Relaxed structures: P4/nmm LaCuOS(102) on Fd-3m Si(100)

1 cell of LaCuOS(102) on 3 of Si(100), with [010] along [011]; the film is strained by −0.7% and −3.1% in the plane and +1.8% along its normal. The learned potential PET-MAD placed the film on the substrate, for up to three pairs of terminations. DFT then relaxed up to 6 Å on each side of the interface, with the rest of the substrate held and the rest of the film rigid, and the same atoms of each slab alone.

The interface (14 Cu, 6 H, 14 La, 14 O, 14 S and 51 Si atoms), relaxed in r2SCAN+rVV10:
113
Lattice="3.8403 0 0 0 11.5209 0 0 0 57.6" pbc="T T F"
H 1.923 1.66 6.757
H 1.923 5.5 6.757
H 1.923 9.34 6.757
H 1.915 3.691 7.907
H 1.915 7.531 7.907
H 1.915 11.371 7.907
Si 1.92 2.223 8.131
Si 1.92 6.063 8.131
Si 1.92 9.904 8.131
Si 3.839 1.896 9.422
Si 3.839 5.736 9.422
Si 3.839 9.576 9.422
Si 0 3.818 10.779
Si 0 7.658 10.779
Si 0 11.498 10.779
Si 1.92 0.002 12.135
Si 1.92 3.842 12.135
Si 1.92 7.683 12.135
Si 1.92 1.92 13.489
Si 1.92 5.76 13.489
Si 1.92 9.601 13.489
Si 0 1.92 14.847
Si 0 5.76 14.847
Si 0 9.601 14.847
Si 0 0 16.205
Si 0 3.84 16.205
Si 0 7.681 16.205
Si 1.92 0 17.563
Si 1.92 3.84 17.563
Si 1.92 7.681 17.563
Si 1.92 1.92 18.92
Si 1.92 5.76 18.92
Si 1.92 9.601 18.92
Si 0 1.92 20.278
Si 0 5.76 20.278
Si 0 9.601 20.278
Si 0 0 21.636
Si 0 3.84 21.636
Si 0 7.681 21.636
Si 1.92 0 22.994
Si 1.92 3.84 22.994
Si 1.92 7.681 22.994
Si 1.92 1.92 24.351
Si 1.92 5.76 24.351
Si 1.92 9.601 24.351
Si 3.84 1.874 25.749
Si 0 5.73 25.707
Si 0 9.641 25.692
Si 3.839 7.707 26.974
Si 3.838 3.805 27.086
Si 3.839 11.48 27.18
Si 1.918 7.699 28.305
Si 1.918 3.843 28.462
Si 1.919 11.395 28.608
Si 1.915 5.842 29.655
Si 1.912 1.897 29.779
Si 1.917 9.411 29.918
Cu 3.836 6.555 30.789
Cu 3.837 9.386 31.385
O 1.913 1.995 31.451
La 1.912 4.498 32.487
S 1.915 10.267 32.514
La 3.833 1.075 32.734
S 3.832 6.933 32.943
O 3.832 3.318 33.169
O 1.912 4.78 34.739
Cu 1.912 10.517 34.791
S 1.912 1.417 35.199
La 1.911 7.157 35.301
La 3.832 3.887 35.655
S 3.832 9.669 35.775
Cu 3.832 0.449 36.235
O 3.832 6.127 36.229
Cu 1.913 1.75 37.661
O 1.911 7.531 37.655
S 1.911 4.081 38.202
La 1.912 9.789 38.271
S 3.831 0.769 38.619
La 3.831 6.577 38.551
Cu 3.832 3.107 39.165
O 3.832 8.84 39.167
Cu 1.913 4.442 40.605
O 1.911 10.223 40.599
S 1.911 6.773 41.146
La 1.912 0.96 41.215
La 3.831 9.27 41.494
S 3.831 3.462 41.563
O 3.832 0.012 42.111
Cu 3.832 5.799 42.109
O 1.911 1.395 43.542
Cu 1.913 7.135 43.548
S 1.911 9.465 44.09
La 1.912 3.652 44.159
La 3.831 0.441 44.438
S 3.831 6.154 44.507
O 3.832 2.704 45.054
Cu 3.832 8.491 45.053
O 1.911 4.084 46.483
Cu 1.912 9.797 46.496
S 1.913 0.611 46.952
La 1.912 6.348 47.068
La 3.829 3.104 47.358
S 3.833 8.782 47.453
O 3.833 5.394 47.991
Cu 3.832 11.087 47.955
Cu 1.914 0.741 49.297
O 1.914 6.764 49.434
S 1.915 3.304 50.064
La 1.915 8.987 50.167
La 3.832 5.801 50.251
S 3.834 11.378 50.33
Cu 3.834 2.143 50.355
O 3.836 8.036 51.002

The strained slab of P4/nmm LaCuOS(102) alone (14 Cu, 14 La, 14 O and 14 S atoms), relaxed in r2SCAN+rVV10:
56
Lattice="3.8403 0 0 0 11.5209 0 0 0 33.6" pbc="T T F"
O 1.883 1.765 7.112
Cu 1.884 7.646 7.773
S 1.883 9.921 7.802
La 1.883 4 7.886
La 3.803 0.809 7.958
S 3.804 6.486 8.044
O 3.803 3.031 8.691
Cu 3.804 9.039 8.817
O 1.883 4.391 10.144
Cu 1.883 10.218 10.172
S 1.882 1.001 10.683
La 1.882 6.686 10.783
La 3.803 3.432 11.07
S 3.802 9.173 11.184
Cu 3.803 11.515 11.642
O 3.802 5.7 11.661
Cu 1.883 1.304 13.102
O 1.881 7.085 13.096
S 1.881 3.634 13.643
La 1.882 9.342 13.712
La 3.801 6.131 13.992
S 3.801 0.323 14.06
Cu 3.802 2.66 14.607
O 3.802 8.394 14.608
Cu 1.883 3.996 16.046
O 1.881 9.777 16.04
S 1.881 6.326 16.587
La 1.882 0.513 16.656
La 3.801 8.823 16.936
S 3.801 3.015 17.004
Cu 3.802 5.352 17.55
O 3.802 11.086 17.552
O 1.881 0.948 18.984
Cu 1.883 6.688 18.99
S 1.881 9.019 19.531
La 1.882 3.206 19.6
S 3.801 5.707 19.948
La 3.801 11.516 19.88
O 3.802 2.258 20.496
Cu 3.802 8.045 20.494
O 1.882 3.638 21.925
Cu 1.883 9.351 21.938
S 1.883 0.165 22.393
La 1.882 5.902 22.509
La 3.799 2.657 22.799
S 3.803 8.335 22.894
O 3.803 4.947 23.432
Cu 3.802 10.64 23.396
Cu 1.884 0.295 24.738
O 1.884 6.317 24.875
S 1.885 2.857 25.505
La 1.885 8.541 25.609
La 3.803 5.354 25.692
Cu 3.804 1.696 25.796
S 3.804 10.932 25.772
O 3.806 7.589 26.443
